Relaxed surfaces of RuNi2Ga2Zn (Amm2)

Miller indices refer to the conventional cell with roughly a = 3.1 Å, b = 4.0 Å, c = 12.1 Å. A slab's termination, or an adsorbate's site, needn't be the most stable one. Unless it was free, the lattice is the bulk crystal's, which may come from another functional.

A (001) slab (4 Ga, 4 Ni, 2 Ru and 2 Zn atoms), relaxed in RPBE with the first 4 atoms held:
12
Lattice="3.1573 0 0 0 4.0644 0 0 0 24.7503" pbc="T T F"
Ni 0 2.032 11.313
Zn 1.579 0 11.365
Ga 1.579 2.032 13.385
Ru 0 0 13.509
Ga 1.579 0 7.056
Ru 0 2.032 7.384
Ni 0 0 9.39
Ga 1.579 2.032 9.362
Ga 1.579 0 15.55
Ni 0 2.032 15.526
Ni 0 0 17.364
Zn 1.579 2.032 17.664

A (001) slab with H added as an adsorbate (8 Ga, 1 H, 8 Ni, 4 Ru and 4 Zn atoms), relaxed in RPBE with the first 16 atoms held:
25
Lattice="3.1573 4.0644 0 -3.1573 4.0644 0 0 0 24.7503" pbc="T T F"
Ga -1.579 4.064 5.806
Ga 1.579 4.064 5.806
Ru 0 2.032 6.134
Ru 0 6.097 6.134
Ni 0 0 8.14
Ga -1.579 2.032 8.112
Ga 1.579 2.032 8.112
Ni 0 4.064 8.14
Ni 0 2.032 10.063
Zn -1.579 4.064 10.115
Zn 1.579 4.064 10.115
Ni 0 6.097 10.063
Ga -1.579 2.032 12.135
Ga 1.579 2.032 12.135
Ru 0 0 12.259
Ru 0 4.064 12.259
Ga 1.579 4.066 14.23
Ni 0.003 2.032 14.274
Ni -0.003 6.096 14.274
Ga -1.579 4.061 14.398
Ni 0.214 4.055 16.171
Ni 2.943 4.055 16.171
Zn -1.579 2.149 16.395
Zn -1.579 5.966 16.396
H 1.579 4.117 17.191

A (001) slab with H added as an adsorbate (8 Ga, 1 H, 8 Ni, 4 Ru and 4 Zn atoms), relaxed in RPBE with the first 16 atoms held:
25
Lattice="3.1573 4.0644 0 -3.1573 4.0644 0 0 0 24.7503" pbc="T T F"
Zn -1.579 2.032 5.837
Zn 1.579 2.032 5.837
Ni 0 0 6.136
Ni 0 4.064 6.136
Ni 0 2.032 7.974
Ga -1.579 4.064 7.95
Ga 1.579 4.064 7.95
Ni 0 6.097 7.974
Ru 0 0 9.992
Ru 0 4.064 9.992
Ga -1.579 2.032 10.115
Ga 1.579 2.032 10.115
Zn -1.579 4.064 12.135
Zn 1.579 4.064 12.135
Ni 0 2.032 12.188
Ni 0 6.097 12.188
Ga -1.554 2.034 14.128
Ga 1.554 2.034 14.128
Ni 0 4.091 14.099
Ni 0 8.108 14.101
Ru 0 2.039 16.098
Ru 0 6.098 16.157
Ga -1.582 4.068 16.453
Ga 1.582 4.068 16.453
H 0 6.106 17.78

A (001) slab with CH3 added as an adsorbate (1 C, 8 Ga, 3 H, 8 Ni, 4 Ru and 4 Zn atoms), relaxed in RPBE with the first 16 atoms held:
28
Lattice="3.1573 4.0644 0 -3.1573 4.0644 0 0 0 24.7503" pbc="T T F"
Ga -1.579 4.064 5.806
Ga 1.579 4.064 5.806
Ru 0 2.032 6.134
Ru 0 6.097 6.134
Ni 0 0 8.14
Ga -1.579 2.032 8.112
Ga 1.579 2.032 8.112
Ni 0 4.064 8.14
Ni 0 2.032 10.063
Zn -1.579 4.064 10.115
Zn 1.579 4.064 10.115
Ni 0 6.097 10.063
Ga -1.579 2.032 12.135
Ga 1.579 2.032 12.135
Ru 0 0 12.259
Ru 0 4.064 12.259
Ni -0.001 2.038 14.258
Ga -1.631 4.065 14.311
Ga 1.633 4.066 14.316
Ni -0.002 6.091 14.254
Ni -0.001 4.066 16.026
Zn 1.579 2.04 16.323
Zn 1.572 6.1 16.322
Ni 0.004 0.009 16.36
C 0.01 8.095 18.389
H -0.548 0.822 18.792
H -2.119 4.08 18.768
H -0.454 7.178 18.777

A (001) slab with CH3 added as an adsorbate (1 C, 8 Ga, 3 H, 8 Ni, 4 Ru and 4 Zn atoms), relaxed in RPBE with the first 16 atoms held:
28
Lattice="3.1573 4.0644 0 -3.1573 4.0644 0 0 0 24.7503" pbc="T T F"
Zn -1.579 2.032 5.837
Zn 1.579 2.032 5.837
Ni 0 0 6.136
Ni 0 4.064 6.136
Ni 0 2.032 7.974
Ga -1.579 4.064 7.95
Ga 1.579 4.064 7.95
Ni 0 6.097 7.974
Ru 0 0 9.992
Ru 0 4.064 9.992
Ga -1.579 2.032 10.115
Ga 1.579 2.032 10.115
Zn -1.579 4.064 12.135
Zn 1.579 4.064 12.135
Ni 0 2.032 12.188
Ni 0 6.097 12.188
Ni 0 0.02 14.099
Ni 0 4.045 14.099
Ga -1.577 6.097 14.14
Ga 1.576 6.097 14.141
Ru -0.002 6.082 16.091
Ru -0.004 2.045 16.221
Ga -1.596 4.064 16.356
Ga 1.594 4.062 16.357
C -0.022 2.071 18.447
H 0.814 1.486 18.847
H -0.961 1.658 18.832
H 0.075 3.098 18.821

A (001) slab with CH3 added as an adsorbate (1 C, 8 Ga, 3 H, 8 Ni, 4 Ru and 4 Zn atoms), relaxed in RPBE with the first 16 atoms held:
28
Lattice="3.1573 4.0644 0 -3.1573 4.0644 0 0 0 24.7503" pbc="T T F"
Ga -1.579 4.064 5.806
Ga 1.579 4.064 5.806
Ru 0 2.032 6.134
Ru 0 6.097 6.134
Ni 0 0 8.14
Ga -1.579 2.032 8.112
Ga 1.579 2.032 8.112
Ni 0 4.064 8.14
Ni 0 2.032 10.063
Zn -1.579 4.064 10.115
Zn 1.579 4.064 10.115
Ni 0 6.097 10.063
Ga -1.579 2.032 12.135
Ga 1.579 2.032 12.135
Ru 0 0 12.259
Ru 0 4.064 12.259
Ga -1.579 4.059 14.244
Ni 0.02 2.044 14.257
Ni -0.02 6.109 14.257
Ga 1.579 4.12 14.397
Ni -2.93 4.169 16.207
Ni -0.227 4.169 16.207
Zn 1.579 2.267 16.291
Zn 1.579 6.056 16.317
C -1.579 3.691 17.964
H -2.463 4.25 18.33
H -0.694 4.25 18.33
H -1.579 2.73 18.505
